Relaxed point defects in KNbSe2 (P63/mmc)

Each is one defect in a periodic cell, named by the atoms that it adds and removes. Nearby atoms may have rearranged, and its site needn't be the most stable one. Unless it was free, the lattice is the bulk crystal's, which may come from another functional.

One Nb vacancy (K14Nb13Se28, charge +1), relaxed in r2SCAN+rVV10:
55
Lattice="7.1855 6.2228 0 -1.7964 9.3342 0 0 0 16.1684" pbc="T T T"
K 5.386 15.553 0.109
Se -0.018 2.228 2.379
Se 5.276 5.101 2.403
Se 1.793 5.188 2.391
Se 0.109 8.243 2.401
Se 3.711 8.272 2.443
Se 1.704 11.323 2.435
Se 5.356 11.53 2.425
Nb 1.732 3.176 4.04
Nb 3.554 6.142 4.04
Nb 0.075 6.245 4.04
Nb 1.859 9.225 4.04
Nb 5.461 9.472 4.04
Nb 3.456 12.443 4.04
Se 3.712 8.272 5.636
Se 1.704 11.323 5.644
Se -0.018 2.228 5.7
Se 5.273 5.099 5.68
Se 1.793 5.187 5.689
Se 0.112 8.241 5.681
Se 5.356 11.529 5.654
K 5.386 15.553 7.968
K 1.811 3.108 8.123
K -0.004 6.212 8.117
K 3.592 6.234 8.115
K 1.828 9.295 8.107
K 5.392 9.383 8.119
K 3.544 12.426 8.111
Se 0.01 4.148 10.512
Se 3.597 4.152 10.511
Se 1.802 7.255 10.511
Se 5.408 7.26 10.495
Se 0.001 10.358 10.494
Se 3.596 10.37 10.511
Se 5.389 13.49 10.494
Nb 1.802 3.094 12.124
Nb -0.005 6.223 12.124
Nb 3.609 6.224 12.124
Nb -1.791 9.328 12.124
Nb 1.794 9.328 12.124
Nb 5.396 9.325 12.124
Nb 3.6 12.447 12.124
Se 0.01 4.148 13.737
Se 3.597 4.152 13.737
Se 1.802 7.254 13.738
Se 3.596 10.371 13.737
Se 5.408 7.26 13.754
Se 0.001 10.358 13.755
Se 5.389 13.49 13.755
K 1.809 3.108 16.125
K -0.003 6.214 16.132
K 3.594 6.233 16.134
K 1.828 9.294 16.143
K 5.393 9.384 16.13
K 3.543 12.428 16.138

One Nb vacancy (K14Nb13Se28, charge -1), relaxed in r2SCAN+rVV10:
55
Lattice="7.1855 6.2228 0 -1.7964 9.3342 0 0 0 16.1684" pbc="T T T"
K -0.027 6.217 0.002
K 3.616 6.227 0.008
K 1.825 9.296 0.022
K 5.398 9.375 0.012
K 3.532 12.429 0.036
K 0.008 0.007 0.178
Se -0.001 2.223 2.396
Se 5.323 5.121 2.438
Se 1.793 5.223 2.351
Se 0.105 8.24 2.411
Se 3.697 8.261 2.422
Se 1.683 11.328 2.45
Se 5.35 11.49 2.422
Nb 1.724 3.259 4.04
Nb 3.552 6.139 4.04
Nb 0.057 6.187 4.041
Nb 1.865 9.209 4.04
Nb 5.409 9.444 4.04
Nb 3.475 12.409 4.04
Se 5.322 5.12 5.644
Se 1.683 11.328 5.63
Se -0.001 2.221 5.682
Se 1.793 5.223 5.729
Se 0.105 8.24 5.669
Se 3.697 8.261 5.658
Se 5.35 11.49 5.658
K 0.007 0.006 7.902
K 3.532 12.428 8.044
K 1.805 3.116 8.083
K -0.027 6.217 8.078
K 3.616 6.227 8.072
K 1.825 9.297 8.059
K 5.399 9.374 8.068
Se 0.009 4.151 10.504
Se 3.599 4.15 10.502
Se 1.805 7.254 10.499
Se 5.411 7.261 10.487
Se 0.003 10.359 10.485
Se 3.599 10.372 10.498
Se 5.385 13.493 10.484
Nb 1.802 3.096 12.124
Nb -0.005 6.228 12.124
Nb 3.609 6.225 12.124
Nb -1.79 9.33 12.124
Nb 1.797 9.329 12.124
Nb 5.396 9.328 12.124
Nb 3.6 12.446 12.124
Se 0.009 4.151 13.745
Se 3.599 4.15 13.746
Se 1.805 7.254 13.749
Se 5.411 7.261 13.762
Se 0.004 10.359 13.763
Se 3.598 10.372 13.75
Se 5.385 13.493 13.764
K 1.806 3.116 16.164

One Nb vacancy (K14Nb13Se28, charge -3, atomic moments summing to 1.6 μB), relaxed in r2SCAN+rVV10:
55
Lattice="7.1855 6.2228 0 -1.7964 9.3342 0 0 0 16.1684" pbc="T T T"
K 1.817 3.107 0.043
K -0.025 6.224 0.038
K 3.605 6.234 0.045
K 1.826 9.293 0.064
K 5.405 9.375 0.051
K 3.542 12.437 0.065
K 0 0.004 0.208
Se 0.003 2.182 2.392
Se 5.313 5.137 2.422
Se 1.783 5.215 2.355
Se 0.072 8.258 2.409
Se 3.691 8.268 2.423
Se 1.726 11.334 2.438
Se 5.358 11.488 2.412
Nb 1.767 3.239 4.04
Nb 0.052 6.197 4.04
Nb 3.53 6.156 4.04
Nb 1.868 9.235 4.04
Nb 5.421 9.446 4.04
Nb 3.499 12.409 4.04
Se 1.725 11.334 5.642
Se 0.003 2.182 5.688
Se 5.312 5.137 5.659
Se 1.782 5.215 5.725
Se 0.073 8.258 5.671
Se 3.691 8.268 5.657
Se 5.358 11.488 5.669
K 0 0.003 7.872
K 1.816 3.108 8.036
K -0.024 6.223 8.042
K 3.604 6.234 8.035
K 1.826 9.293 8.016
K 5.405 9.374 8.029
K 3.542 12.437 8.015
Se 0.006 4.146 10.495
Se 3.594 4.148 10.496
Se 1.801 7.253 10.494
Se 5.407 7.259 10.477
Se 0.001 10.356 10.476
Se 3.594 10.368 10.488
Se 5.383 13.49 10.479
Nb 1.797 3.091 12.124
Nb -0.009 6.225 12.124
Nb 3.612 6.227 12.124
Nb -1.79 9.332 12.124
Nb 1.795 9.328 12.124
Nb 5.393 9.325 12.124
Nb 3.599 12.443 12.124
Se 0.006 4.146 13.754
Se 3.594 4.148 13.752
Se 1.801 7.253 13.755
Se 5.407 7.259 13.771
Se 0.001 10.356 13.772
Se 3.594 10.368 13.76
Se 5.383 13.49 13.769

One Nb vacancy (K14Nb13Se28, charge -2, atomic moments summing to 0.8 μB), relaxed in r2SCAN+rVV10:
55
Lattice="7.1855 6.2228 0 -1.7964 9.3342 0 0 0 16.1684" pbc="T T T"
K 1.811 3.105 0.036
K -0.02 6.22 0.033
K 3.598 6.23 0.042
K 5.402 9.377 0.042
K 1.823 9.293 0.052
K 3.541 12.438 0.054
K 7.181 6.225 0.215
Se -0.006 2.19 2.396
Se 5.305 5.129 2.424
Se 1.785 5.203 2.373
Se 0.081 8.253 2.41
Se 3.691 8.273 2.425
Se 1.725 11.332 2.429
Se 5.356 11.496 2.414
Nb 1.769 3.204 4.04
Nb 0.05 6.206 4.04
Nb 3.536 6.163 4.04
Nb 1.868 9.244 4.04
Nb 5.42 9.451 4.04
Nb 3.484 12.409 4.04
Se -0.006 2.19 5.683
Se 5.305 5.129 5.656
Se 1.785 5.202 5.706
Se 0.081 8.253 5.67
Se 3.691 8.273 5.655
Se 1.724 11.332 5.651
Se 5.356 11.496 5.666
K 7.181 6.225 7.865
K 1.811 3.105 8.044
K -0.019 6.22 8.047
K 3.597 6.23 8.038
K 1.824 9.292 8.028
K 5.403 9.377 8.038
K 3.541 12.437 8.027
Se 0.011 4.149 10.499
Se 3.598 4.15 10.499
Se 1.804 7.256 10.498
Se 5.408 7.26 10.485
Se 0.002 10.359 10.484
Se 3.599 10.372 10.496
Se 5.389 13.491 10.485
Nb 1.802 3.096 12.124
Nb -0.003 6.225 12.124
Nb 3.607 6.224 12.124
Nb -1.791 9.331 12.124
Nb 1.796 9.33 12.124
Nb 5.396 9.328 12.124
Nb 3.6 12.447 12.124
Se 0.011 4.149 13.749
Se 3.598 4.15 13.749
Se 1.804 7.256 13.75
Se 5.408 7.26 13.763
Se 0.002 10.359 13.765
Se 3.599 10.372 13.752
Se 5.389 13.491 13.764

One Se vacancy (K14Nb14Se27, charge -2), relaxed in r2SCAN+rVV10:
55
Lattice="7.1855 6.2228 0 -1.7964 9.3342 0 0 0 16.1684" pbc="T T T"
K -0.001 6.241 0.023
K 3.6 6.216 0.035
K 1.828 9.322 0.027
K 3.579 12.458 0.044
K 0.023 0.078 0.081
K 1.74 3.092 0.052
K 5.448 9.321 0.069
Se 1.777 5.157 2.395
Se 5.45 5.227 2.406
Se 0.019 8.318 2.385
Se 3.658 8.315 2.406
Se 1.739 11.401 2.388
Se 5.394 11.399 2.382
Nb 1.676 3.025 3.988
Nb -0.023 6.217 4.028
Nb 3.621 6.235 4.024
Nb 1.792 9.337 4.028
Nb 3.584 12.456 4.026
Nb -1.703 9.365 4.053
Nb 5.432 9.394 4.054
Se 1.789 5.133 5.626
Se 1.751 11.434 5.637
Se -0.038 2.06 5.654
Se 5.416 5.201 5.657
Se 0.012 8.273 5.676
Se 3.608 8.315 5.652
Se 5.367 11.427 5.677
K 1.781 3.108 8.045
K 3.591 6.226 8.025
K 1.81 9.337 8.049
K 0.006 6.211 8.063
K -1.783 9.333 8.052
K 5.39 9.339 8.054
K 3.565 12.462 8.05
Se 0 4.145 10.496
Se 3.585 4.148 10.5
Se 1.8 7.254 10.499
Se 5.393 7.254 10.488
Se 0.003 10.368 10.491
Se 3.595 10.37 10.495
Se 5.38 13.481 10.497
Nb 1.789 3.099 12.135
Nb -0.009 6.221 12.132
Nb 3.604 6.222 12.135
Nb -1.791 9.337 12.135
Nb 1.802 9.333 12.134
Nb 5.396 9.327 12.13
Nb 3.588 12.435 12.139
Se -0.003 4.148 13.765
Se 3.581 4.143 13.768
Se 1.801 7.255 13.764
Se 5.399 7.261 13.771
Se 0.006 10.367 13.774
Se 3.609 10.363 13.782
Se 5.382 13.494 13.778

One interstitial K atom (K15Nb14Se28, charge +1), relaxed in r2SCAN+rVV10:
57
Lattice="7.1855 6.2228 0 -1.7964 9.3342 0 0 0 16.1684" pbc="T T T"
K 3.583 12.344 -0.001
K 3.592 6.229 0.059
K -0.012 10.373 0.739
Se -0.113 2.139 2.482
Se 1.781 5.21 2.464
Se 5.364 5.17 2.464
Se -0.009 8.176 2.48
Se 3.607 8.298 2.464
Se 5.381 11.412 2.468
Se 1.891 11.47 2.479
Nb 1.791 3.121 4.063
Nb -0.008 6.189 4.112
Nb 3.587 6.231 4.087
Nb 7.175 6.229 4.061
Nb 1.791 9.337 4.06
Nb 5.351 9.363 4.112
Nb 3.62 12.468 4.111
Se -0.006 2.076 5.691
Se 1.806 5.167 5.707
Se 5.391 5.213 5.706
Se -0.009 8.302 5.689
Se 3.556 8.298 5.707
Se 1.786 11.409 5.689
Se 5.383 11.415 5.744
K 1.799 3.089 8.095
K 0.019 6.227 8.097
K 3.593 6.223 8.101
K -1.776 9.348 8.095
K 1.773 9.348 8.095
K 5.379 9.318 8.096
K 3.584 12.464 8.097
Se 0.024 4.133 10.468
Se 3.589 4.146 10.482
Se 5.405 7.249 10.48
Se 1.809 7.271 10.481
Se 0.008 10.372 10.528
Se 3.579 10.364 10.467
Se 5.403 13.502 10.467
Nb 0 0 12.127
Nb 1.811 3.111 12.128
Nb 0.005 6.21 12.072
Nb 3.599 6.22 12.093
Nb 1.801 9.321 12.127
Nb 5.389 9.337 12.071
Nb 3.61 12.445 12.071
Se -0.033 4.161 13.692
Se 3.668 4.162 13.719
Se 1.785 7.195 13.718
Se 5.353 7.308 13.717
Se 3.633 10.4 13.69
Se 5.408 13.439 13.692
Se 0.009 10.37 13.798
K 1.796 3.642 15.99
K 6.729 5.942 15.99
K 2.247 9.084 15.987
K -0.074 6.278 16.166
K 5.476 9.373 16.165

One interstitial Nb atom (K14Nb15Se28, charge +1), loosely relaxed in r2SCAN+rVV10:
57
Lattice="7.1855 6.2228 0 -1.7964 9.3342 0 0 0 16.1684" pbc="T T T"
Se 5.21 5.047 2.287
Se 1.787 5.431 2.29
Se 3.827 8.241 2.288
Se 0.043 2.1 2.423
Se -0.034 8.318 2.415
Se 1.812 11.388 2.424
Se 5.421 11.428 2.41
Nb 1.819 3.627 4.042
Nb 6.733 6.015 4.04
Nb 3.617 6.246 4.04
Nb 0.019 6.256 4.04
Nb 2.248 9.106 4.041
Nb 5.439 9.359 4.04
Nb 0.017 10.374 4.04
Nb 3.609 12.43 4.04
Se 0.044 2.105 5.663
Se -0.043 8.317 5.669
Se 1.812 11.391 5.659
Se 5.419 11.429 5.67
Se 5.208 5.046 5.792
Se 1.788 5.434 5.791
Se 3.826 8.241 5.792
K 1.846 3.159 8.099
K 7.158 6.238 8.1
K 1.824 9.306 8.09
K 3.618 6.24 8.223
K -0.032 6.278 8.163
K 5.482 9.377 8.164
K 3.609 12.374 8.157
Se 3.628 4.149 10.511
Se 0.051 4.171 10.508
Se 1.817 7.276 10.513
Se 5.429 7.281 10.514
Se 0.03 10.382 10.486
Se 3.622 10.359 10.507
Se 5.4 13.503 10.507
Nb 1.832 3.109 12.125
Nb 0.018 6.241 12.125
Nb 3.623 6.23 12.125
Nb -1.76 9.349 12.125
Nb 1.814 9.344 12.125
Nb 5.432 9.349 12.125
Nb 3.618 12.438 12.125
Se 3.628 4.148 13.739
Se 0.051 4.172 13.741
Se 1.816 7.276 13.737
Se 5.429 7.281 13.736
Se 3.623 10.359 13.743
Se 5.399 13.503 13.742
Se 0.03 10.382 13.764
K 3.617 6.239 16.026
K -0.032 6.283 16.087
K 5.487 9.375 16.087
K 3.607 12.371 16.093
K 1.843 3.159 16.152
K 7.161 6.236 16.151
K 1.828 9.305 16.157

One interstitial Nb atom (K14Nb15Se28, charge -1), loosely relaxed in r2SCAN+rVV10:
57
Lattice="7.1855 6.2228 0 -1.7964 9.3342 0 0 0 16.1684" pbc="T T T"
K -0.049 6.244 0
K 3.602 6.223 0.035
K 1.792 9.387 0.11
Se 1.807 11.848 2.152
Se 5.521 5.209 2.293
Se 5.251 11.332 2.335
Se 0.071 2.184 2.403
Se -0.191 8.225 2.394
Se 1.751 5.453 2.472
Se 3.683 8.285 2.456
Nb 1.18 10.031 3.774
Nb 1.802 3.357 4.038
Nb 7.133 6.267 4.032
Nb 3.575 12.515 4.005
Nb -0.369 6.113 4.087
Nb 3.945 6.1 4.063
Nb 5.468 9.363 4.069
Nb 1.829 7.682 4.214
Se 0.095 2.189 5.689
Se 1.76 5.392 5.689
Se -0.149 8.309 5.738
Se 1.735 11.63 5.696
Se 5.533 5.116 5.775
Se 3.869 8.12 5.79
Se 5.184 11.31 5.764
K 1.865 9.349 7.884
K -0.012 0.123 8.106
K 1.793 3.222 8.092
K 3.603 6.174 8.112
K -0.078 6.264 8.07
K 5.435 9.342 8.135
K 3.56 12.458 8.144
Se 0.002 4.201 10.508
Se 3.597 4.189 10.524
Se 1.801 7.313 10.482
Se 5.384 7.297 10.514
Se 0.032 10.424 10.484
Se 3.589 10.405 10.5
Se 5.391 13.543 10.5
Nb 0.02 0.06 12.119
Nb 1.796 3.155 12.129
Nb 0.01 6.28 12.119
Nb 3.584 6.268 12.132
Nb 1.8 9.371 12.125
Nb 5.381 9.372 12.125
Nb 3.602 12.482 12.13
Se -0.02 4.204 13.737
Se 5.393 7.295 13.748
Se 5.414 13.555 13.731
Se 3.597 4.195 13.75
Se 1.799 7.31 13.769
Se 0.026 10.428 13.756
Se 3.589 10.402 13.755
K 0.048 0.121 16.148
K 1.709 3.281 16.132
K 3.688 12.518 16.062
K 5.361 9.309 16.165

One interstitial Nb atom (K14Nb15Se28, charge -3), loosely relaxed in r2SCAN+rVV10:
57
Lattice="7.1855 6.2228 0 -1.7964 9.3342 0 0 0 16.1684" pbc="T T T"
K 0.067 0.131 0.029
K 3.587 6.082 0.037
K 5.187 9.387 0.066
Se 2.29 11.611 1.355
Se -0.051 2.049 2.395
Se 5.324 5.173 2.41
Se 1.705 5.259 2.405
Se 3.56 8.194 2.444
Se -0.124 8.253 2.4
Se 5.406 11.386 2.419
Nb 0.704 10.788 2.944
Nb 3.426 12.337 3.89
Nb -0.082 6.201 4.122
Nb 3.526 6.153 4.091
Nb 7.037 6.155 4.071
Nb 5.348 9.297 4.065
Nb 1.526 3.431 4.186
Nb 1.776 8.863 4.229
Se 1.595 11.264 5.472
Se 5.266 5.009 5.644
Se 5.226 11.375 5.642
Se -0.1 2.049 5.728
Se -0.222 8.204 5.78
Se 3.716 8.184 5.814
Se 1.74 5.364 5.898
K 1.798 3.093 7.994
K 7.082 6.244 8.039
K 1.76 9.259 7.971
K 3.468 12.365 7.984
K -0.125 6.183 8.092
K 3.662 6.174 8.104
K 5.389 9.398 8.071
Se 0.023 4.121 10.441
Se 1.852 7.266 10.418
Se 5.403 7.3 10.446
Se 0.048 10.394 10.426
Se 3.601 10.393 10.449
Se 5.403 13.52 10.411
Se 3.622 4.14 10.462
Nb 0.041 0.064 12.04
Nb 0.058 6.226 12.014
Nb 1.82 3.118 12.085
Nb 3.645 6.224 12.076
Nb 1.824 9.329 12.074
Nb 5.389 9.339 12.086
Nb 3.652 12.477 12.069
Se 5.554 13.574 13.597
Se 3.64 4.149 13.711
Se -0.011 4.177 13.691
Se 1.838 7.222 13.682
Se 5.423 7.265 13.741
Se 0.036 10.383 13.701
Se 3.609 10.408 13.708
K 4.086 12.828 15.9
K 1.648 3.193 16.095
K 1.771 9.11 16.091
K 0.035 6.194 16.16

One interstitial Nb atom (K14Nb15Se28, charge -2, atomic moments summing to 0.8 μB), loosely relaxed in r2SCAN+rVV10:
57
Lattice="7.1855 6.2228 0 -1.7964 9.3342 0 0 0 16.1684" pbc="T T T"
K 0.062 0.137 0.01
K 3.586 6.098 0.037
K 5.189 9.386 0.064
Se 2.325 11.608 1.408
Se -0.056 2.051 2.386
Se 5.328 5.192 2.408
Se 1.701 5.262 2.411
Se -0.137 8.244 2.394
Se 5.418 11.376 2.428
Se 3.555 8.194 2.454
Nb 0.687 10.778 2.957
Nb 3.447 12.355 3.873
Nb 3.519 6.147 4.091
Nb -0.088 6.209 4.128
Nb 7.043 6.16 4.071
Nb 5.349 9.286 4.068
Nb 1.51 3.435 4.186
Nb 1.758 8.837 4.238
Se 1.602 11.266 5.44
Se 5.266 5.013 5.644
Se 5.218 11.368 5.636
Se -0.103 2.042 5.731
Se -0.239 8.198 5.793
Se 3.707 8.183 5.807
Se 1.734 5.36 5.893
K 1.804 3.081 7.984
K 7.066 6.238 8.044
K 1.758 9.272 7.966
K 3.459 12.351 7.975
K -0.131 6.176 8.095
K 3.656 6.18 8.103
K 5.394 9.392 8.068
Se 0.036 4.121 10.446
Se 1.851 7.272 10.424
Se 0.052 10.394 10.426
Se 5.402 13.517 10.419
Se 3.625 4.143 10.457
Se 5.405 7.303 10.459
Se 3.611 10.392 10.451
Nb 0.042 0.063 12.039
Nb 0.061 6.22 12.015
Nb 1.83 3.117 12.082
Nb 3.636 6.222 12.072
Nb 1.829 9.336 12.07
Nb 5.398 9.351 12.085
Nb 3.64 12.468 12.07
Se 5.545 13.567 13.588
Se 0.002 4.176 13.691
Se 3.641 4.155 13.705
Se 1.839 7.229 13.676
Se 5.42 7.271 13.727
Se 0.042 10.388 13.697
Se 3.612 10.408 13.706
K 4.076 12.826 15.906
K 1.683 3.191 16.11
K 1.776 9.128 16.097
K 0.031 6.196 16.155

One interstitial Se atom (K14Nb14Se29, charge +2), loosely relaxed in r2SCAN+rVV10:
57
Lattice="7.1855 6.2228 0 -1.7964 9.3342 0 0 0 16.1684" pbc="T T T"
Se 0.28 3.182 2.214
Se 6.27 7.455 2.296
Se -0.027 8.295 2.422
Se 5.248 4.958 2.495
Se 1.886 5.394 2.454
Se 3.391 8.389 2.456
Se 1.786 11.408 2.477
Se 5.264 11.553 2.454
Nb 5.311 9.42 3.94
Nb 1.961 3.272 4.105
Nb -0.019 6.295 4.094
Nb 3.59 6.26 4.114
Nb 1.701 9.361 4.103
Nb 5.362 15.278 4.125
Nb 3.554 12.399 4.179
Se 0.015 2.05 5.491
Se 1.795 5.274 5.739
Se 3.598 8.359 5.672
Se 5.441 11.368 5.709
Se 5.33 5.156 5.785
Se 0.005 8.276 5.781
Se 1.763 11.385 5.784
K 0.011 0.039 8.114
K 1.763 3.115 8.11
K 5.451 9.286 8.095
K 0.005 6.206 8.171
K 3.603 6.26 8.156
K 1.83 9.308 8.164
K 3.631 12.409 8.156
Se 0.03 4.128 10.51
Se 3.628 4.146 10.488
Se 1.824 7.241 10.514
Se 5.433 7.253 10.506
Se 3.637 10.339 10.498
Se 0.037 10.363 10.499
Se 5.432 13.474 10.5
Nb 1.841 3.102 12.111
Nb 0.04 6.193 12.123
Nb 3.634 6.222 12.114
Nb -1.757 9.311 12.115
Nb 1.83 9.307 12.116
Nb 5.425 9.314 12.125
Nb 3.631 12.422 12.097
Se 0.041 4.123 13.74
Se 3.664 4.167 13.704
Se 5.44 7.248 13.736
Se 0.04 10.36 13.714
Se 3.61 10.36 13.724
Se 5.426 13.436 13.718
Se 1.831 7.239 13.755
K 1.996 3.123 15.974
K -1.697 9.203 16.001
K 3.702 6.276 16.144
K 1.769 9.334 16.117
K 5.336 9.36 16.083
K 3.6 12.419 16.085
K 0.028 6.131 16.155

One interstitial Se atom (K14Nb14Se29, charge -2), relaxed in r2SCAN+rVV10:
57
Lattice="7.1855 6.2228 0 -1.7964 9.3342 0 0 0 16.1684" pbc="T T T"
K 0.327 5.907 0.089
K 3.611 6.281 0.095
K 1.622 9.682 0.115
K 3.558 12.452 0.054
Se 2.487 3.556 0.174
K 5.028 9.519 0.223
K 5.444 14.978 0.245
Se 0.031 2.064 2.561
Se 5.369 5.185 2.585
Se 0.086 8.27 2.584
Se 3.571 8.288 2.579
Se 5.435 11.462 2.553
Se 1.824 5.186 2.677
Se 1.837 11.396 2.664
Nb 1.827 3.109 4.234
Nb 0.044 6.226 4.242
Nb 3.602 6.228 4.233
Nb -1.768 9.324 4.183
Nb 1.834 9.341 4.246
Nb 5.411 9.342 4.171
Nb 3.621 12.444 4.217
Se 0.002 2.058 5.798
Se 5.426 5.186 5.816
Se 0.019 8.305 5.835
Se 3.642 8.304 5.828
Se 5.418 11.392 5.816
Se 1.826 5.178 5.87
Se 1.832 11.414 5.86
K 3.657 6.222 8.147
K 3.656 12.437 8.145
K 1.81 3.076 8.153
K 0.03 6.219 8.155
K -1.766 9.329 8.15
K 1.848 9.319 8.153
K 5.442 9.321 8.152
Se 0.05 4.132 10.489
Se 3.655 4.128 10.45
Se 1.86 7.231 10.471
Se 5.454 7.242 10.505
Se 0.049 10.337 10.481
Se 3.662 10.35 10.482
Se 5.451 13.47 10.486
Nb 1.875 3.094 12.091
Nb 0.065 6.223 12.097
Nb 3.643 6.194 12.089
Nb -1.748 9.286 12.118
Nb 1.875 9.292 12.081
Nb 5.431 9.313 12.119
Nb 3.654 12.427 12.082
Se 3.679 4.143 13.649
Se 0.042 4.192 13.667
Se 0.116 10.288 13.651
Se 3.629 10.36 13.741
Se 5.403 7.2 13.765
Se 1.861 7.264 13.754
Se 5.457 13.422 13.752
K 0.252 2.12 15.633

One interstitial Se atom (K14Nb14Se29, charge +1, atomic moments summing to 0.8 μB), relaxed in r2SCAN+rVV10:
57
Lattice="7.1855 6.2228 0 -1.7964 9.3342 0 0 0 16.1684" pbc="T T T"
K 0.034 6.124 0.008
Se 0.284 3.2 2.188
Se 6.271 7.47 2.243
Se -0.041 8.301 2.429
Se 5.251 4.959 2.506
Se 1.899 5.396 2.461
Se 3.382 8.375 2.467
Se 1.785 11.407 2.475
Se 5.262 11.55 2.465
Nb 5.309 9.389 3.922
Nb 1.966 3.276 4.112
Nb -0.002 6.294 4.094
Nb 3.593 6.258 4.136
Nb 1.693 9.364 4.107
Nb 5.331 15.299 4.126
Nb 3.542 12.393 4.187
Se 0.001 2.052 5.484
Se 3.589 8.369 5.685
Se 5.436 11.364 5.7
Se 5.33 5.145 5.798
Se 1.796 5.278 5.752
Se -0.016 8.279 5.775
Se 1.758 11.378 5.796
K 0.011 0.044 8.103
K 1.76 3.115 8.098
K 3.604 6.262 8.149
K 5.451 9.288 8.083
K 3.635 12.396 8.147
K -0.003 6.208 8.156
K 1.818 9.301 8.155
Se 0.032 4.128 10.503
Se 3.63 4.146 10.48
Se 1.825 7.238 10.508
Se 5.437 7.254 10.501
Se 3.638 10.335 10.492
Se 0.039 10.364 10.494
Se 5.435 13.475 10.493
Nb 1.844 3.105 12.111
Nb 0.041 6.193 12.122
Nb 3.636 6.223 12.112
Nb -1.755 9.311 12.115
Nb 1.831 9.305 12.115
Nb 5.427 9.316 12.125
Nb 3.633 12.421 12.094
Se 0.046 4.122 13.746
Se 3.67 4.169 13.706
Se 5.442 7.25 13.74
Se 0.046 10.361 13.716
Se 3.609 10.361 13.729
Se 5.429 13.431 13.722
Se 1.834 7.237 13.761
K 2.018 3.123 15.978
K -1.684 9.197 15.997
K 1.769 9.331 16.133
K 5.332 9.372 16.09
K 3.605 12.422 16.1
K 3.716 6.281 16.161

One interstitial Se atom (K14Nb14Se29, charge -1, atomic moments summing to 0.8 μB), relaxed in r2SCAN+rVV10:
57
Lattice="7.1855 6.2228 0 -1.7964 9.3342 0 0 0 16.1684" pbc="T T T"
Se 2.695 3.73 0.076
K 0.324 5.959 0.092
K 3.672 6.452 0.109
K 1.639 9.646 0.102
K 3.71 12.403 0.083
K 5.047 9.479 0.206
K 5.401 15.051 0.204
Se 0.009 2.041 2.556
Se 1.826 5.161 2.647
Se 5.372 5.168 2.572
Se 0.061 8.258 2.562
Se 3.563 8.294 2.585
Se 1.828 11.38 2.635
Se 5.442 11.423 2.557
Nb 1.819 3.087 4.21
Nb 0.038 6.208 4.216
Nb 3.604 6.211 4.211
Nb -1.778 9.303 4.173
Nb 1.814 9.325 4.224
Nb 5.404 9.324 4.175
Nb 3.619 12.429 4.198
Se 0.003 2.041 5.791
Se 1.821 5.159 5.842
Se 5.417 5.166 5.804
Se 0.008 8.284 5.818
Se 3.623 8.286 5.816
Se 1.823 11.4 5.837
Se 5.414 11.381 5.807
K 3.645 6.205 8.149
K 1.831 9.31 8.149
K 5.427 9.303 8.149
K 3.636 12.426 8.149
K 1.808 3.079 8.155
K 0.026 6.214 8.153
K -1.781 9.319 8.15
Se 0.028 4.135 10.496
Se 3.638 4.131 10.49
Se 1.86 7.226 10.489
Se 5.438 7.237 10.531
Se 0.036 10.332 10.488
Se 3.648 10.349 10.496
Se 5.427 13.465 10.504
Nb 1.834 3.084 12.099
Nb 0.053 6.229 12.104
Nb 3.635 6.203 12.136
Nb -1.752 9.288 12.132
Nb 1.86 9.289 12.093
Nb 5.42 9.313 12.133
Nb 3.635 12.411 12.116
Se 3.629 4.12 13.669
Se 0.018 4.204 13.677
Se 0.1 10.288 13.663
Se 5.441 7.224 13.794
Se 1.845 7.27 13.767
Se 3.614 10.346 13.753
Se 5.45 13.427 13.756
K 0.394 2.228 15.712

K in place of one Nb atom (K15Nb13Se28, charge -2), relaxed in r2SCAN+rVV10:
56
Lattice="7.1855 6.2228 0 -1.7964 9.3342 0 0 0 16.1684" pbc="T T T"
K 1.865 3.111 0.014
K -0.014 6.15 0.009
K 3.552 6.264 0.025
K 1.854 9.299 0.021
K 5.373 9.396 0.003
K 3.542 12.4 0.014
K 5.383 15.54 0.247
Se -0.014 2.366 2.301
Se 5.123 5.016 2.345
Se 0.249 8.134 2.332
Se 1.79 5.176 2.383
Se 3.734 8.283 2.416
Se 1.709 11.288 2.405
Se 5.34 11.532 2.398
Nb 1.816 3.198 4.041
Nb 0.067 6.124 4.041
Nb 3.477 6.205 4.04
K 7.18 6.244 4.038
Nb 1.953 9.255 4.041
Nb 5.379 9.522 4.04
Nb 3.439 12.311 4.041
Se 5.125 5.018 5.735
Se 1.79 5.176 5.699
Se 0.247 8.135 5.748
Se 3.734 8.283 5.665
Se 1.708 11.289 5.676
Se 5.341 11.532 5.683
Se -0.015 2.364 5.778
K 5.382 15.541 7.835
K 1.863 3.11 8.066
K -0.014 6.152 8.072
K 3.552 6.263 8.056
K 1.854 9.298 8.059
K 5.374 9.396 8.078
K 3.542 12.401 8.067
Se 0.017 4.13 10.506
Se 3.604 4.154 10.504
Se 5.409 7.25 10.482
Se 1.794 7.251 10.505
Se -0.003 10.351 10.481
Se 3.595 10.366 10.511
Se 5.394 13.486 10.482
Nb 1.81 3.086 12.125
Nb -0.007 6.212 12.125
Nb 3.607 6.225 12.125
Nb -1.792 9.323 12.125
Nb 1.785 9.324 12.125
Nb 5.399 9.313 12.125
Nb 3.605 12.448 12.125
Se 0.017 4.13 13.743
Se 3.604 4.154 13.745
Se 1.794 7.251 13.745
Se 3.595 10.366 13.738
Se 5.409 7.25 13.767
Se -0.003 10.351 13.768
Se 5.394 13.486 13.767
